Relaxed structures: Fm-3m CsF(100) on P41212 SiO2(100)

6 cells of CsF(100) on 3 of SiO2(100), with [011] along [011]; the film is strained by +0.7% and −4.8% in the plane and +1.1% along its normal. The learned potential PET-MAD placed the film on the substrate, for up to three pairs of terminations. DFT then relaxed up to 6 Å on each side of the interface, with the rest of the substrate held and the rest of the film rigid, and the same atoms of each slab alone.

The interface (42 Cs, 42 F, 96 O and 48 Si atoms), relaxed in r2SCAN+rVV10:
228
Lattice="4.9536 6.8552 0 -9.9073 6.8552 0 0 0 53.76" pbc="T T F"
O -3.817 3.572 7.077
O 1.137 3.572 7.077
O -3.817 10.427 7.077
O -6.868 5.474 7.636
O -1.915 5.474 7.636
O 3.039 5.474 7.636
O -4.325 6.293 7.556
O 0.629 6.293 7.556
O -4.325 13.148 7.556
Si -3.462 4.84 7.839
Si 1.492 4.84 7.839
Si -3.462 11.696 7.839
Si -5.82 6.593 7.881
Si -0.867 6.593 7.881
Si 4.087 6.593 7.881
O -1.288 1.179 8.347
O -6.242 8.034 8.347
O -1.288 8.034 8.347
O -3.611 4.765 9.496
O 1.343 4.765 9.496
O -3.611 11.62 9.496
Si -1.517 1.758 9.872
Si -6.471 8.613 9.872
Si -1.517 8.613 9.872
O -3.048 2.177 10.069
O -8.001 9.032 10.069
O -3.048 9.032 10.069
O -0.561 3.012 10.156
O -5.515 9.867 10.156
O -0.561 9.867 10.156
Si -3.976 3.47 10.378
Si 0.978 3.47 10.378
Si -3.976 10.325 10.378
O -6.112 7.317 10.78
O -1.158 7.317 10.78
O 3.796 7.317 10.78
O -3.779 3.877 11.928
O 1.174 3.877 11.928
O -3.779 10.733 11.928
Si -5.918 6.855 12.323
Si -0.964 6.855 12.323
Si 3.989 6.855 12.323
O -4.385 6.405 12.533
O 0.569 6.405 12.533
O -4.385 13.261 12.533
O -6.862 5.591 12.662
O -1.908 5.591 12.662
O 3.046 5.591 12.662
Si -3.441 5.141 12.872
Si 1.512 5.141 12.872
Si -3.441 11.997 12.872
O -1.303 1.264 13.267
O -6.256 8.119 13.267
O -1.303 8.119 13.267
O -3.651 4.691 14.405
O 1.302 4.691 14.405
O -3.651 11.547 14.405
Si -1.512 1.714 14.8
Si -6.466 8.569 14.8
Si -1.513 8.569 14.8
O -3.046 2.164 15.01
O -7.999 9.019 15.01
O -3.046 9.019 15.01
O -0.569 2.978 15.138
O -5.523 9.833 15.138
O -0.569 9.833 15.138
Si -3.989 3.428 15.348
Si 0.964 3.428 15.348
Si -3.989 10.283 15.348
O -6.128 7.305 15.744
O -1.174 7.305 15.744
O 3.779 7.305 15.744
O -3.779 3.877 16.882
O 1.174 3.877 16.882
O -3.779 10.733 16.882
Si -5.918 6.855 17.277
Si -0.964 6.855 17.277
Si 3.989 6.855 17.277
O -4.385 6.405 17.487
O 0.569 6.405 17.487
O -4.385 13.261 17.487
O -6.862 5.591 17.615
O -1.908 5.591 17.615
O 3.046 5.591 17.615
Si -3.441 5.141 17.825
Si 1.512 5.141 17.825
Si -3.441 11.997 17.825
O -1.303 1.264 18.221
O -6.256 8.119 18.221
O -1.303 8.119 18.221
O -3.651 4.691 19.359
O 1.302 4.691 19.359
O -3.651 11.547 19.359
Si -1.512 1.714 19.754
Si -6.466 8.569 19.754
Si -1.513 8.569 19.754
O -3.046 2.164 19.964
O -7.999 9.019 19.964
O -3.046 9.019 19.964
O -0.569 2.978 20.092
O -5.523 9.833 20.092
O -0.569 9.833 20.092
Si -3.989 3.428 20.302
Si 0.964 3.428 20.302
Si -3.989 10.283 20.302
O -6.129 7.314 20.706
O -1.172 7.288 20.67
O 3.782 7.278 20.654
O -3.779 3.868 21.842
O 1.178 3.883 21.84
O -3.764 10.733 21.837
Si -0.939 6.835 22.201
Si 4.027 6.842 22.186
Si -5.873 6.856 22.233
O -9.28 6.431 22.347
O -4.32 6.421 22.362
O 0.621 6.436 22.367
O -1.845 5.529 22.521
O 3.104 5.557 22.532
O -6.805 5.569 22.555
Si -3.396 5.157 22.733
Si 1.553 5.176 22.731
Si -3.4 12.026 22.731
O -1.285 1.227 23.126
O -1.331 8.046 23.162
O -6.184 8.064 23.233
O -3.66 4.765 24.296
O 1.303 4.783 24.296
O -3.691 11.631 24.283
Si -1.611 1.752 24.63
O -8.154 9.028 24.595
O 1.742 9.019 24.575
O -0.759 3.178 24.732
Si -6.562 8.575 24.737
Si -1.611 8.586 24.674
O -3.211 9.017 24.652
O -0.769 10.017 24.717
O -5.699 9.993 24.898
Si -4.162 3.384 24.962
Si 0.808 3.4 24.96
Si -4.125 10.269 25.026
O 3.654 7.684 25.846
O -6.345 7.621 25.949
O -1.267 7.659 25.879
F -3.984 3.583 26.563
F 0.998 3.62 26.561
F -3.84 10.6 26.582
Cs -3.846 6.561 26.925
Cs 1.213 6.55 27.032
Cs -8.878 6.701 27.044
Cs -1.469 2.899 28.307
Cs -6.222 10.249 28.435
F -1.362 5.729 28.599
F 3.653 6.246 28.676
Cs -1.493 8.679 28.674
F -4.149 8.576 28.954
F -1.453 2.679 31.196
Cs -1.928 5.577 31.405
Cs 3.866 6.611 31.435
F -5.726 10.569 31.44
F -4.893 4.804 31.525
F -8.069 7.263 31.514
Cs -5.138 7.71 31.482
Cs -2.834 11.233 31.503
Cs 1.349 3.24 31.641
F -2.103 8.46 31.585
F 0.955 6.073 31.671
Cs 0.727 8.917 31.717
Cs -1.483 2.643 34.529
F 1.407 3.215 34.529
Cs -4.786 4.928 34.529
F -1.896 5.5 34.529
Cs 0.994 6.071 34.529
F 3.883 6.642 34.529
Cs -8.088 7.213 34.529
F -5.198 7.785 34.529
Cs -2.309 8.356 34.529
F 0.581 8.927 34.529
Cs -5.611 10.641 34.529
F -2.722 11.212 34.529
F -1.483 2.643 37.536
Cs 1.407 3.215 37.536
F -4.786 4.928 37.536
Cs -1.896 5.5 37.536
F 0.994 6.071 37.536
Cs 3.883 6.642 37.536
F -8.088 7.213 37.536
Cs -5.198 7.785 37.536
F -2.309 8.356 37.536
Cs 0.581 8.927 37.536
F -5.611 10.641 37.536
Cs -2.722 11.212 37.536
Cs -1.483 2.643 40.544
F 1.407 3.215 40.544
Cs -4.786 4.928 40.544
F -1.896 5.5 40.544
Cs 0.994 6.071 40.544
F 3.883 6.642 40.544
Cs -8.088 7.213 40.544
F -5.198 7.785 40.544
Cs -2.309 8.356 40.544
F 0.581 8.927 40.544
Cs -5.611 10.641 40.544
F -2.722 11.212 40.544
F -1.485 2.652 43.635
Cs 1.413 3.222 43.56
F -4.787 4.937 43.635
Cs -1.889 5.507 43.56
F 0.992 6.08 43.635
Cs 3.89 6.65 43.56
F -8.09 7.222 43.635
Cs -5.192 7.792 43.56
F -2.311 8.364 43.635
Cs 0.588 8.935 43.56
F -5.613 10.65 43.635
Cs -2.715 11.22 43.56
F 1.4 3.216 46.479
F -1.902 5.501 46.479
F 3.877 6.643 46.479
F -5.205 7.786 46.479
F 0.574 8.928 46.479
F -2.728 11.213 46.479
Cs -1.486 2.644 46.608
Cs -4.788 4.929 46.608
Cs 0.991 6.072 46.608
Cs -8.091 7.214 46.608
Cs -2.311 8.357 46.608
Cs -5.614 10.642 46.608

The strained slab of Fm-3m CsF(100) alone (42 Cs and 42 F atoms), relaxed in r2SCAN+rVV10:
84
Lattice="4.9536 6.8552 0 -9.9073 6.8552 0 0 0 32" pbc="T T F"
Cs -1.54 2.623 6.908
Cs -4.845 4.908 6.908
Cs 0.937 6.049 6.921
Cs -8.143 7.189 6.918
Cs -2.368 8.336 6.92
Cs -5.668 10.617 6.92
F 1.346 3.191 7.045
F -5.26 7.764 7.05
F 0.518 8.905 7.043
F -2.783 11.189 7.049
F -1.956 5.478 7.053
F 3.822 6.62 7.051
F -1.544 2.627 9.896
F -4.849 4.913 9.898
F 0.934 6.055 9.907
F -8.145 7.199 9.904
F -2.369 8.343 9.907
F -5.673 10.625 9.905
Cs 1.351 3.196 9.985
Cs -1.952 5.482 9.992
Cs 3.832 6.625 9.99
Cs -5.251 7.769 9.992
Cs 0.527 8.91 9.98
Cs -2.775 11.198 9.991
Cs -1.537 2.618 13.012
F 1.352 3.189 13.012
Cs -4.84 4.903 13.012
F -1.95 5.474 13.012
Cs 0.94 6.046 13.012
F 3.829 6.617 13.012
Cs -8.142 7.188 13.012
F -5.253 7.759 13.012
Cs -2.363 8.331 13.012
F 0.527 8.902 13.012
Cs -5.665 10.616 13.012
F -2.776 11.187 13.012
F -1.537 2.618 16.02
Cs 1.352 3.189 16.02
F -4.84 4.903 16.02
Cs -1.95 5.474 16.02
F 0.94 6.046 16.02
Cs 3.829 6.617 16.02
F -8.142 7.188 16.02
Cs -5.253 7.759 16.02
F -2.363 8.331 16.02
Cs 0.527 8.902 16.02
F -5.665 10.616 16.02
Cs -2.776 11.187 16.02
Cs -1.537 2.618 19.028
F 1.352 3.189 19.028
Cs -4.84 4.903 19.028
F -1.95 5.474 19.028
Cs 0.94 6.046 19.028
F 3.829 6.617 19.028
Cs -8.142 7.188 19.028
F -5.253 7.759 19.028
Cs -2.363 8.331 19.028
F 0.527 8.902 19.028
Cs -5.665 10.616 19.028
F -2.776 11.187 19.028
Cs 1.359 3.197 22.043
Cs -1.943 5.482 22.043
Cs 3.836 6.624 22.043
Cs -5.246 7.767 22.043
Cs 0.533 8.909 22.043
Cs -2.769 11.194 22.043
F -1.539 2.627 22.119
F -4.842 4.912 22.119
F 0.938 6.054 22.119
F -8.144 7.197 22.119
F -2.365 8.339 22.119
F -5.667 10.624 22.119
F 1.346 3.19 24.962
F -1.957 5.475 24.962
F 3.823 6.618 24.962
F -5.259 7.761 24.962
F 0.52 8.903 24.962
F -2.782 11.188 24.962
Cs -1.54 2.619 25.092
Cs -4.842 4.904 25.092
Cs 0.937 6.047 25.092
Cs -8.145 7.189 25.092
Cs -2.366 8.332 25.092
Cs -5.668 10.617 25.092
